Relaxed point defects in MgB7 (Imma)

Each is one defect in a periodic cell, named by the atoms that it adds and removes. Nearby atoms may have rearranged, and its site needn't be the most stable one. Unless it was free, the lattice is the bulk crystal's, which may come from another functional.

Cu in place of one Mg atom (B224CuMg31, atomic moments summing to 0.8 μB), relaxed in r2SCAN:
256
Lattice="0 -10.4365 8.1004 0 10.4365 8.1004 -11.9145 0 8.1004" pbc="T T T"
B -0.925 -0.659 1.316
B -2.043 -0.657 2.725
Mg -0.002 -2.592 2.951
B -4.448 0.822 3.69
B -1.492 0.829 3.682
B -2.976 -1.727 3.852
B -2.975 1.739 4.249
B -4.447 -0.806 4.414
B -1.502 -0.805 4.41
B -0.006 -3.735 4.981
B -0.002 -1.476 4.988
Mg -0.127 2.608 5.123
B -3.907 0.672 5.374
B -2.047 0.671 5.371
B -2.047 4.546 5.371
B -2.984 -4.35 5.478
B -2.979 -0.854 5.479
Mg -4.475 -2.602 6.079
Mg -1.494 -2.604 6.076
B -0.007 -4.349 6.669
B -5.97 -0.852 6.684
B -0.005 -0.862 6.677
B -0.004 6.081 6.677
B -0.933 -5.88 6.775
B -6.906 0.675 6.791
B -5.041 0.67 6.784
B -0.928 0.667 6.783
B -0.927 4.552 6.783
Mg -3.02 2.611 7.02
B -2.982 -3.738 7.165
B -2.986 -1.471 7.166
B -4.489 -4.399 7.743
B -1.474 -4.398 7.734
B -10.45 -0.809 7.731
B -4.497 -0.81 7.744
B -1.477 -0.813 7.741
B -4.496 6.028 7.744
B -1.477 6.031 7.741
B -7.446 -0.8 7.752
B -0.011 -8.699 7.887
B -0.011 -6.955 7.887
B -5.968 1.739 7.912
B -0.004 1.736 7.905
B -5.967 3.48 7.912
B -0.004 3.484 7.905
B -5.962 -3.479 8.306
B 0 -3.487 8.299
B -5.968 -1.729 8.307
B -0.005 -1.737 8.302
B -0.005 6.955 8.302
B 0 8.705 8.299
B -4.489 -6.031 8.466
B -1.474 -6.025 8.458
B -10.453 0.831 8.45
B -7.443 0.831 8.492
B -4.495 0.817 8.467
B -1.477 0.815 8.465
B -7.443 4.388 8.492
B -4.494 4.401 8.467
B -1.477 4.404 8.465
B -2.981 -8.966 9.036
B -2.982 -6.689 9.035
B -2.985 1.475 9.043
B -9.003 1.58 9.018
B -9.005 3.638 9.016
B -2.986 3.744 9.042
Mg -8.953 -2.605 9.193
Mg -2.972 -2.618 9.193
Mg -2.972 7.834 9.192
B -6.886 -4.553 9.428
B -5.03 -4.553 9.427
B -0.926 -4.558 9.416
B -6.893 -0.659 9.433
B -5.038 -0.662 9.428
B -0.933 -0.666 9.425
B -10.984 -0.643 9.417
B -6.893 5.878 9.433
B -5.037 5.881 9.428
B -0.933 5.885 9.425
B -5.96 -6.081 9.531
B -11.901 0.882 9.518
B -5.963 0.865 9.535
B -0.006 0.862 9.529
B -5.964 4.354 9.536
B -0.007 4.357 9.529
Mg -4.464 -7.827 10.128
Mg -1.454 -7.828 10.06
Mg -7.431 2.609 10.117
Mg -4.468 2.609 10.134
Mg -1.491 2.609 10.122
Cu -10.18 2.609 10.481
B -2.97 -9.564 10.723
B -2.97 -6.091 10.723
B -2.983 0.861 10.727
B -2.985 4.357 10.727
B -9.866 -4.553 10.828
B -8.012 -4.555 10.829
B -3.901 -4.561 10.831
B -2.044 -4.562 10.825
B -9.866 -0.657 10.829
B -8.008 -0.663 10.832
B -3.913 -0.666 10.831
B -2.059 -0.668 10.828
B -8.941 0.861 10.752
B -8.942 4.357 10.751
B -8.008 5.881 10.831
B -3.913 5.885 10.831
B -2.059 5.886 10.828
B -3.901 9.78 10.83
Mg -5.968 -2.616 11.063
Mg -0.002 -2.624 11.052
Mg -5.967 7.838 11.064
B -5.958 -8.956 11.219
B -5.958 -6.698 11.218
B -11.879 1.517 11.175
B -5.958 1.48 11.226
B -0.005 1.475 11.216
B -11.881 3.701 11.173
B -5.959 3.738 11.226
B -0.006 3.744 11.216
B -10.413 -6.032 11.786
B -7.469 -6.035 11.792
B -4.447 -6.04 11.791
B -1.491 -6.048 11.782
B -10.403 0.813 11.802
B -7.465 0.817 11.797
B -4.455 0.813 11.794
B -1.514 0.809 11.79
B -10.402 4.405 11.801
B -7.465 4.4 11.796
B -4.455 4.406 11.794
B -1.513 4.409 11.789
B -8.94 -3.483 11.95
B -2.975 -3.491 11.953
B -8.938 -1.735 11.951
B -2.983 -1.74 11.952
B -8.938 6.954 11.95
B -2.983 6.959 11.951
B -8.945 -6.953 12.35
B -2.974 -6.959 12.35
B -8.921 1.733 12.394
B -2.984 1.732 12.354
B -8.921 3.484 12.394
B -2.984 3.485 12.354
B -10.414 -4.401 12.51
B -7.47 -4.406 12.514
B -4.447 -4.412 12.516
B -1.502 -4.413 12.51
B -10.41 -0.818 12.521
B -7.468 -0.818 12.517
B -4.454 -0.819 12.515
B -1.513 -0.821 12.512
B -10.41 6.036 12.52
B -7.47 6.036 12.515
B -4.455 6.038 12.515
B -1.514 6.039 12.511
B -5.96 -3.754 13.091
B 0 -3.743 13.089
B -5.961 -1.48 13.092
B -0.007 -1.482 13.082
B -5.96 6.698 13.092
B -5.961 8.973 13.09
Mg -0.136 2.608 13.237
Mg -6.009 -7.828 13.253
Mg -5.973 2.608 13.262
B -8.017 -9.771 13.478
B -9.872 -5.878 13.465
B -8.016 -5.884 13.477
B -3.906 -5.891 13.475
B -9.868 0.661 13.486
B -8.004 0.657 13.489
B -3.91 0.66 13.476
B -2.058 0.658 13.475
B -9.868 4.558 13.486
B -8.004 4.561 13.488
B -3.91 4.558 13.476
B -2.059 4.56 13.475
B -8.94 -4.356 13.576
B -2.977 -4.364 13.579
B -8.938 -0.868 13.577
B -2.985 -0.868 13.579
B -8.936 6.085 13.577
B -8.941 9.574 13.576
Mg -10.431 -2.612 14.182
Mg -7.45 -2.615 14.183
Mg -4.474 -2.616 14.179
Mg -1.494 -2.614 14.177
Mg -10.431 7.83 14.182
Mg -7.45 7.833 14.183
B -5.968 -4.366 14.784
B -5.96 -0.867 14.78
B -0.007 -0.869 14.769
B -5.959 6.085 14.78
B -10.996 -5.876 14.871
B -6.905 -5.894 14.89
B -5.04 -5.889 14.885
B -10.99 0.663 14.882
B -6.884 0.659 14.885
B -5.032 0.66 14.883
B -0.933 0.662 14.876
B -10.989 4.556 14.882
B -6.884 4.559 14.884
B -5.032 4.558 14.883
Mg -9.156 -7.827 15.031
Mg -8.978 2.611 15.101
Mg -2.999 2.61 15.124
B -8.942 -3.747 15.265
B -2.985 -3.748 15.267
B -8.94 -1.475 15.27
B -2.982 -1.479 15.265
B -8.939 6.694 15.27
B -8.943 8.965 15.264
B -10.451 -4.409 15.832
B -10.449 -0.816 15.842
B -7.431 -0.817 15.844
B -4.488 -0.82 15.842
B -1.473 -0.82 15.835
B -10.449 6.035 15.843
B -7.431 6.035 15.844
B -7.445 -4.417 15.851
B -5.959 1.734 16.005
B -5.96 3.485 16.004
B -5.967 -3.49 16.407
B -5.962 -1.739 16.406
B -10.454 -6.048 16.551
B -10.449 0.814 16.566
B -7.431 0.815 16.566
B -4.489 0.812 16.566
B -1.473 0.808 16.559
B -10.448 4.405 16.566
B -7.431 4.405 16.566
B -8.939 1.477 17.137
B -8.94 3.742 17.136
Mg -8.953 -2.616 17.294
B -10.985 -4.574 17.518
B -10.993 -0.666 17.526
B -6.886 -0.664 17.528
B -5.03 -0.665 17.527
B -10.993 5.885 17.526
B -11.903 -6.099 17.618
B -5.959 0.863 17.632
Mg -10.428 2.609 18.231
Mg -7.45 2.609 18.227
B -8.94 0.863 18.824
B -8.94 4.355 18.824
B -9.866 -4.561 18.929
B -9.866 -0.665 18.928
B -8.012 -0.664 18.93
B -10.414 0.813 19.886
B -7.469 0.817 19.893
B -8.94 -1.735 20.05
B -8.945 1.734 20.45
B -10.413 -0.817 20.61
B -7.47 -0.812 20.614
B -9.872 0.66 21.566
B -10.997 0.658 22.971

Cu in place of one Mg atom (B224CuMg31, charge +2, atomic moments summing to 0.7 μB), relaxed in r2SCAN:
256
Lattice="0 -10.4365 8.1004 0 10.4365 8.1004 -11.9145 0 8.1004" pbc="T T T"
B -0.919 -0.655 1.324
B -2.036 -0.657 2.726
Mg -0.02 -2.617 2.948
B -4.447 0.827 3.689
B -1.492 0.831 3.674
B -2.971 -1.726 3.852
B -2.972 1.743 4.249
B -4.44 -0.802 4.415
B -1.497 -0.804 4.41
B -0.002 -3.737 4.986
Mg -0.132 2.61 5.216
B -3.907 0.678 5.375
B -2.039 0.677 5.37
B -2.038 4.542 5.371
B -2.979 -4.349 5.48
B -2.976 -0.849 5.473
Mg -4.47 -2.599 6.08
Mg -1.492 -2.601 6.075
B -0.005 -4.351 6.68
B 0 -0.861 6.677
B -5.97 -0.845 6.694
B -0.935 -5.88 6.777
B -6.915 0.683 6.805
B -5.038 0.677 6.791
B -0.925 0.665 6.783
B -0.924 4.553 6.785
Mg -3.058 2.609 7.021
B -2.98 -3.737 7.169
B -2.982 -1.461 7.166
B -4.488 -4.396 7.746
B -1.472 -4.395 7.74
B -10.45 -0.804 7.735
B -4.497 -0.806 7.748
B -1.471 -0.814 7.741
B -4.495 6.023 7.747
B -1.471 6.032 7.741
B -7.447 -0.8 7.761
B -0.014 -8.694 7.884
B -0.014 -6.959 7.884
B -5.964 1.742 7.926
B 0 1.736 7.906
B -5.963 3.477 7.926
B 0 3.483 7.908
B -5.96 -3.476 8.308
B -5.965 -1.729 8.311
B -10.454 0.843 8.446
B -4.489 -6.029 8.471
B -1.473 -6.025 8.465
B -7.43 0.824 8.522
B -4.488 0.818 8.476
B -1.471 0.813 8.466
B -7.43 4.395 8.521
B -4.488 4.399 8.475
B -1.47 4.405 8.467
B -2.985 -8.959 9.023
B -2.985 -6.694 9.025
B -2.977 1.473 9.043
B -9.021 1.656 8.968
B -9.019 3.564 8.966
B -2.977 3.745 9.044
Mg -8.952 -2.632 9.195
Mg -2.972 -2.603 9.198
Mg -2.972 7.823 9.2
B -6.886 -4.552 9.43
B -5.029 -4.551 9.43
B -0.92 -4.561 9.424
B -6.887 -0.662 9.441
B -5.03 -0.666 9.434
B -0.927 -0.668 9.425
B -10.975 -0.635 9.42
B -6.887 5.882 9.439
B -5.03 5.885 9.433
B -0.926 5.887 9.425
B -5.96 -6.079 9.533
B -11.9 0.883 9.506
B -5.955 0.86 9.544
B -0.001 0.86 9.529
B -5.955 4.358 9.545
B -0.001 4.359 9.531
Mg -1.469 -7.827 10.049
Mg -4.467 -7.827 10.125
Mg -7.402 2.61 10.107
Mg -4.451 2.61 10.146
Mg -1.484 2.61 10.12
Cu -10.122 2.612 10.527
B -2.964 -9.567 10.725
B -2.965 -6.087 10.728
B -2.977 0.86 10.729
B -2.978 4.36 10.729
B -8.007 -4.551 10.832
B -3.899 -4.559 10.829
B -2.037 -4.561 10.826
B -9.863 -4.549 10.83
B -9.861 -0.652 10.821
B -7.998 -0.664 10.83
B -3.907 -0.669 10.835
B -2.052 -0.67 10.831
B -8.923 0.851 10.783
B -8.923 4.372 10.784
B -7.998 5.884 10.829
B -3.906 5.888 10.834
B -2.051 5.888 10.83
B -3.898 9.779 10.829
Mg -0.019 -2.601 11.049
Mg -5.947 -2.632 11.057
Mg -5.944 7.853 11.067
B -5.955 -8.949 11.223
B -5.956 -6.705 11.225
B -5.945 1.49 11.238
B -0.001 1.47 11.213
B -11.867 1.587 11.189
B -11.867 3.635 11.187
B -5.945 3.731 11.239
B 0 3.748 11.215
B -10.41 -6.028 11.785
B -7.468 -6.033 11.793
B -4.446 -6.044 11.79
B -1.49 -6.048 11.775
B -10.393 0.828 11.795
B -7.451 0.823 11.797
B -4.446 0.811 11.797
B -1.51 0.809 11.79
B -10.39 4.392 11.796
B -7.45 4.397 11.798
B -4.445 4.409 11.796
B -1.509 4.41 11.79
B -8.936 -1.731 11.946
B -8.935 6.952 11.946
B -8.935 -3.478 11.951
B -2.971 -3.491 11.953
B -2.976 -1.742 11.957
B -2.977 6.962 11.954
B -8.945 -6.951 12.352
B -2.973 -6.96 12.351
B -8.906 1.739 12.407
B -2.978 1.734 12.356
B -8.906 3.481 12.408
B -2.977 3.486 12.357
B -10.409 -4.397 12.513
B -7.467 -4.404 12.518
B -4.44 -4.415 12.519
B -1.496 -4.413 12.51
B -10.407 -0.815 12.514
B -7.465 -0.818 12.517
B -4.449 -0.82 12.519
B -1.508 -0.819 12.515
B -10.407 6.036 12.515
B -7.467 6.039 12.516
B -4.449 6.041 12.518
B -1.509 6.039 12.515
B -5.958 -3.76 13.096
B -11.909 -1.47 13.084
B -5.958 -1.48 13.09
B -0.002 -1.477 13.086
B -5.956 6.696 13.094
B -5.959 8.985 13.098
Mg -0.185 2.609 13.227
Mg -6.068 -7.828 13.267
Mg -5.937 2.611 13.286
B -8.015 -9.769 13.481
B -9.873 -5.873 13.463
B -8.015 -5.883 13.482
B -3.906 -5.896 13.477
B -9.868 0.671 13.487
B -7.994 0.658 13.491
B -3.905 0.661 13.479
B -2.054 0.659 13.477
B -9.867 4.548 13.489
B -7.993 4.562 13.492
B -3.905 4.56 13.479
B -2.054 4.562 13.477
B -8.936 -4.355 13.578
B -2.974 -4.369 13.572
B -8.936 -0.862 13.566
B -2.981 -0.867 13.583
B -8.935 6.081 13.566
B -8.937 9.576 13.578
Mg -10.429 -2.611 14.187
Mg -7.445 -2.616 14.19
Mg -4.47 -2.618 14.182
Mg -1.492 -2.616 14.175
Mg -10.429 7.831 14.186
Mg -7.443 7.836 14.19
B -5.966 -4.373 14.792
B -5.958 -0.867 14.787
B -0.005 -0.866 14.782
B -11.912 6.08 14.777
B -5.956 6.086 14.784
Mg -9.222 -7.828 14.918
B -10.997 -5.878 14.868
B -6.913 -5.901 14.904
B -5.037 -5.896 14.892
B -10.986 0.664 14.886
B -6.882 0.659 14.886
B -5.029 0.66 14.884
B -0.935 0.664 14.877
B -10.986 4.555 14.887
B -6.882 4.56 14.887
B -5.028 4.558 14.886
Mg -8.971 2.608 15.119
Mg -3.018 2.611 15.092
B -8.942 -3.755 15.273
B -2.981 -3.756 15.268
B -8.937 -1.469 15.263
B -2.98 -1.481 15.271
B -8.936 6.689 15.265
B -8.942 8.973 15.271
B -10.451 -4.415 15.836
B -10.445 -0.815 15.841
B -7.428 -0.816 15.844
B -4.489 -0.824 15.845
B -1.471 -0.821 15.841
B -10.444 6.033 15.842
B -7.428 6.035 15.845
B -7.446 -4.417 15.86
B -5.959 1.735 16.004
B -5.958 3.484 16.005
B -11.91 -3.489 16.406
B -5.964 -3.489 16.41
B -11.912 -1.74 16.404
B -5.96 -1.742 16.41
B -11.911 6.959 16.403
B -11.91 8.708 16.408
B -10.455 -6.061 16.548
B -10.444 0.814 16.568
B -7.428 0.815 16.568
B -4.489 0.812 16.57
B -1.472 0.81 16.564
B -10.444 4.404 16.569
B -7.428 4.405 16.569
B -8.937 1.475 17.14
B -8.936 3.744 17.141
Mg -8.95 -2.585 17.298
B -10.977 -4.583 17.522
B -10.985 -0.667 17.525
B -6.886 -0.665 17.53
B -5.028 -0.666 17.531
B -10.986 5.886 17.525
B -11.902 -6.101 17.609
B -5.959 0.861 17.63
Mg -10.426 2.61 18.231
Mg -7.447 2.61 18.223
B -8.936 0.863 18.826
B -8.936 4.359 18.828
B -9.86 -4.564 18.921
B -9.862 -0.666 18.93
B -8.007 -0.664 18.934
B -10.411 0.812 19.885
B -7.468 0.817 19.894
B -8.935 -1.738 20.053
B -8.944 1.735 20.451
B -10.408 -0.817 20.613
B -7.466 -0.811 20.617
B -11.91 -3.749 21.186
B -9.873 0.658 21.562
B -10.997 0.662 22.966

Pd in place of one B atom (B111Mg16Pd, charge -1), loosely relaxed in r2SCAN:
128
Lattice="-5.9572 0 -8.1004 -5.9572 0 8.1004 0 10.4365 0" pbc="T T T"
B -5.961 6.947 -7.898
B -5.961 8.691 -7.886
B -6.89 5.878 -6.784
B -5.031 5.881 -6.782
B -6.887 9.772 -6.773
B -5.031 9.767 -6.763
B -5.956 0.856 -6.666
B -5.961 4.355 -6.689
Mg -4.466 2.604 -6.066
Mg -5.958 7.88 -5.122
B -5.942 1.485 -4.953
B -5.957 3.755 -5.021
B -7.469 0.818 -4.384
B -4.374 0.843 -4.413
B -7.467 4.405 -4.417
B -4.438 4.401 -4.419
B -2.937 3.482 -3.878
B -8.95 1.725 -3.842
B -8.94 3.472 -3.839
B -7.466 6.032 -3.69
B -4.44 6.03 -3.688
B -7.477 9.641 -3.669
B -4.387 9.679 -3.642
B -5.95 6.666 -3.104
B -5.952 9.047 -3.057
Mg -5.977 2.922 -2.958
B -3.552 0.714 -2.853
B -8.097 0.647 -2.696
B -9.863 4.545 -2.724
B -2.047 4.546 -2.732
B -8.01 4.555 -2.72
B -3.907 4.554 -2.728
B -8.935 6.074 -2.617
B -2.979 6.074 -2.621
B -8.965 9.549 -2.626
B -2.886 9.564 -2.648
Mg -7.458 7.829 -2.05
Mg -4.46 7.848 -2.032
Pd -5.112 0.92 -1.733
B -5.959 6.102 -1.401
B -6.892 4.583 -1.292
B -5.041 4.582 -1.299
B -6.028 9.499 -1.334
B -7.123 0.676 -1.246
Mg -8.878 2.524 -1.077
Mg -3.195 2.6 -1.12
B -8.941 6.705 -0.931
B -2.978 6.686 -0.941
B -8.963 8.913 -0.924
B -2.961 8.954 -0.942
B -10.446 6.027 -0.363
B -4.497 6.045 -0.352
B -1.472 6.024 -0.366
B -1.464 9.616 -0.359
B -7.435 6.05 -0.35
B -4.492 9.534 -0.319
B -10.448 9.598 -0.349
B -7.477 9.587 -0.338
B -6.126 1.787 -0.141
B -6.014 3.512 -0.141
B -5.973 6.956 0.236
B -5.968 8.669 0.245
B -4.485 0.778 0.339
B -1.47 0.811 0.349
B -10.448 0.802 0.374
B -7.506 0.777 0.407
B -10.449 4.396 0.359
B -7.443 4.434 0.389
B -4.503 4.408 0.374
B -1.474 4.393 0.353
B -2.979 1.453 0.929
B -8.943 3.739 0.939
B -2.982 3.741 0.934
B -8.962 1.461 0.968
Mg -8.866 7.846 1.105
Mg -3.062 7.854 1.078
B -6.893 5.906 1.34
B -5.032 5.89 1.339
B -6.898 9.74 1.325
B -5.025 9.731 1.323
B -5.965 0.868 1.379
B -5.969 4.383 1.449
Mg -7.433 2.606 2.005
Mg -4.482 2.598 1.978
Mg -1.489 2.589 2.016
B -8.899 0.843 2.596
B -2.981 0.853 2.629
B -2.98 4.346 2.624
B -8.93 4.361 2.618
B -9.866 5.882 2.725
B -8.013 5.895 2.734
B -3.903 5.878 2.736
B -2.049 5.877 2.725
B -7.982 9.739 2.722
B -9.857 9.774 2.744
B -3.914 9.764 2.733
B -2.047 9.774 2.739
Mg -5.995 7.853 2.934
B -5.925 1.458 3.068
B -5.951 3.735 3.119
B -7.38 0.774 3.615
B -4.45 0.803 3.676
B -7.457 4.415 3.683
B -4.446 4.394 3.691
B -2.976 6.947 3.848
B -8.934 6.952 3.849
B -8.911 8.691 3.846
B -2.972 8.691 3.849
B -8.79 1.744 4.142
B -7.464 6.034 4.413
B -4.446 6.024 4.414
B -7.407 9.573 4.375
B -4.452 9.593 4.406
B -5.952 6.695 4.978
B -5.936 8.911 4.983
Mg -5.992 2.559 5.137
B -7.838 0.637 5.293
B -3.944 0.637 5.358
Mg -7.431 7.811 6.094
Mg -4.474 7.804 6.084
B -5.957 6.068 6.674
B -5.946 9.554 6.683
B -5.019 0.642 6.791
B -6.84 0.651 6.767
B -6.885 4.543 6.771
B -5.028 4.544 6.775
B -5.949 1.724 7.896
B -5.957 3.471 7.892

Pd in place of one B atom (B111Mg16Pd, charge +1, atomic moments summing to 1.4 μB), loosely relaxed in r2SCAN:
128
Lattice="-5.9572 0 -8.1004 -5.9572 0 8.1004 0 10.4365 0" pbc="T T T"
B -5.956 6.939 -7.894
B -5.955 8.678 -7.891
B -6.888 5.872 -6.774
B -5.022 5.872 -6.774
B -6.905 9.744 -6.778
B -5.004 9.743 -6.778
B -5.954 0.794 -6.706
B -5.955 4.346 -6.683
Mg -5.963 7.771 -5.178
B -5.955 3.829 -4.96
Pd -5.962 1.49 -4.554
B -7.768 0.727 -4.441
B -4.14 0.728 -4.443
B -7.488 4.413 -4.4
B -4.423 4.413 -4.402
B -9.038 1.732 -3.844
B -2.87 1.733 -3.846
B -8.962 3.476 -3.845
B -2.948 3.477 -3.845
B -7.474 6.042 -3.685
B -4.437 6.042 -3.686
B -7.508 9.606 -3.722
B -4.4 9.608 -3.723
B -5.953 8.991 -3.165
B -5.956 6.694 -3.118
B -8.07 0.655 -2.736
B -3.839 0.656 -2.737
Mg -5.963 3.099 -2.69
B -9.873 4.552 -2.724
B -8.023 4.564 -2.716
B -3.888 4.565 -2.717
B -2.037 4.552 -2.723
B -8.94 6.081 -2.614
B -2.97 6.082 -2.614
B -8.968 9.556 -2.636
B -2.94 9.557 -2.637
Mg -10.429 7.811 -2.017
Mg -7.445 7.843 -2.045
Mg -4.463 7.843 -2.045
Mg -1.481 7.811 -2.015
B -5.954 9.597 -1.474
B -6.895 0.678 -1.367
B -5.013 0.678 -1.367
B -5.954 6.116 -1.411
B -6.905 4.615 -1.279
B -5.005 4.614 -1.28
Mg -8.977 2.592 -1.11
Mg -2.959 2.595 -1.11
B -8.933 6.705 -0.934
B -2.977 6.703 -0.934
B -8.937 8.951 -0.948
B -2.971 8.953 -0.95
B -10.441 6.029 -0.359
B -1.469 6.028 -0.359
B -10.443 9.6 -0.367
B -7.427 9.63 -0.397
B -4.481 9.63 -0.397
B -1.466 9.601 -0.366
B -7.427 6.062 -0.348
B -4.483 6.062 -0.347
B -5.954 1.751 -0.247
B -5.955 3.513 -0.193
B -5.954 6.981 0.205
B -5.954 8.716 0.162
B -7.418 0.818 0.32
B -4.491 0.819 0.32
B -10.428 0.792 0.36
B -1.48 0.794 0.36
B -10.44 4.401 0.362
B -7.426 4.427 0.379
B -4.483 4.427 0.379
B -1.47 4.399 0.363
B -8.913 1.463 0.912
B -2.995 1.464 0.914
B -8.928 3.753 0.934
B -2.982 3.751 0.934
Mg -8.898 7.82 1.089
Mg -3.028 7.823 1.089
B -6.881 5.905 1.336
B -5.028 5.905 1.336
B -6.862 9.771 1.278
B -5.045 9.772 1.278
B -5.954 0.874 1.382
B -5.955 4.376 1.435
Mg -10.412 2.608 1.986
Mg -7.432 2.618 2.001
Mg -4.476 2.618 2.004
Mg -1.49 2.605 1.993
B -8.828 0.83 2.569
B -3.08 0.83 2.57
B -8.928 4.351 2.629
B -2.981 4.351 2.63
B -9.851 5.882 2.732
B -8 5.882 2.737
B -3.909 5.882 2.737
B -2.058 5.882 2.732
B -9.783 9.732 2.691
B -7.934 9.731 2.703
B -3.975 9.731 2.704
B -2.125 9.732 2.692
Mg -5.962 7.85 2.96
B -5.955 1.477 3.074
B -5.955 3.739 3.114
B -7.402 0.793 3.668
B -4.507 0.793 3.67
B -7.455 4.404 3.692
B -4.455 4.404 3.692
B -8.887 8.674 3.835
B -3.022 8.674 3.836
B -8.914 6.945 3.852
B -2.996 6.946 3.852
B -7.455 6.029 4.419
B -4.455 6.028 4.419
B -7.43 9.596 4.399
B -4.479 9.596 4.399
B -5.954 6.694 4.991
B -5.955 8.93 5.002
Mg -5.969 2.587 5.123
B -7.943 0.643 5.367
B -3.965 0.643 5.368
B -5.955 6.069 6.679
B -5.955 9.547 6.685
B -6.868 0.644 6.784
B -5.04 0.643 6.784
B -6.881 4.544 6.782
B -5.028 4.544 6.781
B -5.954 1.721 7.911
B -5.955 3.47 7.905

Pd in place of one B atom (B111Mg16Pd, charge +3), loosely relaxed in r2SCAN:
128
Lattice="-5.9572 0 -8.1004 -5.9572 0 8.1004 0 10.4365 0" pbc="T T T"
B -5.957 6.947 -7.882
B -5.957 8.689 -7.887
B -6.893 5.873 -6.763
B -5.022 5.873 -6.763
B -6.901 9.75 -6.769
B -5.013 9.75 -6.769
B -5.957 0.801 -6.733
B -5.958 4.353 -6.686
Mg -5.959 7.72 -5.172
B -5.958 3.839 -4.967
B -7.775 0.657 -4.436
B -4.14 0.658 -4.435
Pd -5.957 1.505 -4.443
B -7.507 4.389 -4.385
B -4.408 4.389 -4.385
B -9.01 1.739 -3.862
B -2.905 1.74 -3.862
B -8.957 3.473 -3.84
B -2.958 3.473 -3.84
B -7.466 6.028 -3.674
B -4.449 6.028 -3.674
B -7.503 9.571 -3.718
B -4.412 9.571 -3.718
B -5.957 8.967 -3.157
B -5.958 6.685 -3.101
B -9.893 0.659 -2.73
B -8.038 0.653 -2.732
B -3.876 0.654 -2.731
B -2.022 0.659 -2.73
B -9.872 4.547 -2.713
B -2.043 4.546 -2.713
B -8.021 4.558 -2.699
B -3.894 4.558 -2.699
Mg -5.96 3.088 -2.581
B -8.941 6.075 -2.602
B -2.973 6.075 -2.602
B -8.967 9.55 -2.636
B -2.948 9.55 -2.636
Mg -10.437 7.812 -2.006
Mg -7.447 7.835 -2.022
Mg -4.468 7.835 -2.022
Mg -1.477 7.812 -2.005
B -5.958 9.591 -1.465
B -6.886 0.677 -1.361
B -5.029 0.678 -1.361
B -5.957 6.124 -1.392
B -6.91 4.629 -1.259
B -5.005 4.629 -1.259
Mg -9.028 2.649 -1.094
Mg -2.905 2.65 -1.092
B -8.94 6.697 -0.927
B -2.975 6.697 -0.927
B -8.941 8.967 -0.943
B -2.974 8.967 -0.942
B -10.444 9.615 -0.361
B -7.431 9.634 -0.391
B -4.484 9.634 -0.391
B -1.471 9.615 -0.361
B -10.445 6.032 -0.349
B -1.47 6.032 -0.35
B -7.429 6.071 -0.331
B -4.486 6.07 -0.331
B -5.958 1.761 -0.238
B -5.958 3.525 -0.175
B -5.957 6.989 0.221
B -5.957 8.721 0.172
B -7.424 0.827 0.322
B -4.491 0.827 0.322
B -10.426 0.81 0.37
B -1.488 0.811 0.37
B -10.438 4.408 0.371
B -7.427 4.438 0.395
B -4.488 4.438 0.395
B -1.477 4.408 0.37
B -8.918 1.476 0.913
B -2.997 1.476 0.913
B -8.924 3.762 0.944
B -2.991 3.762 0.945
Mg -8.85 7.801 1.087
Mg -3.067 7.801 1.087
B -6.868 9.781 1.281
B -5.047 9.781 1.281
B -5.958 0.879 1.386
B -5.957 4.382 1.449
B -6.885 5.911 1.352
B -5.03 5.911 1.352
Mg -10.405 2.627 1.971
Mg -7.426 2.625 1.996
Mg -4.488 2.624 1.998
Mg -1.511 2.628 1.97
B -8.85 0.839 2.56
B -3.065 0.838 2.56
B -8.927 4.349 2.635
B -2.988 4.349 2.636
B -9.86 5.872 2.742
B -8.004 5.878 2.75
B -3.911 5.878 2.75
B -2.055 5.872 2.741
B -9.798 9.71 2.683
B -7.948 9.734 2.701
B -3.967 9.733 2.701
B -2.117 9.71 2.682
Mg -5.958 7.818 2.972
B -5.958 1.484 3.081
B -5.958 3.742 3.122
B -7.419 0.798 3.668
B -4.496 0.798 3.668
B -7.458 4.398 3.701
B -4.457 4.398 3.701
B -8.894 8.661 3.837
B -3.021 8.661 3.837
B -8.924 6.934 3.86
B -2.991 6.935 3.859
B -7.462 6.021 4.432
B -4.453 6.021 4.432
B -7.451 9.606 4.397
B -4.464 9.606 4.397
B -5.958 6.679 5.005
B -5.957 8.965 5.006
Mg -5.97 2.622 5.126
B -5.957 6.073 6.692
B -5.957 9.573 6.693
B -6.877 0.666 6.786
B -5.037 0.666 6.786
B -6.884 4.549 6.791
B -5.03 4.549 6.791
B -5.957 1.747 7.912
B -5.958 3.482 7.91
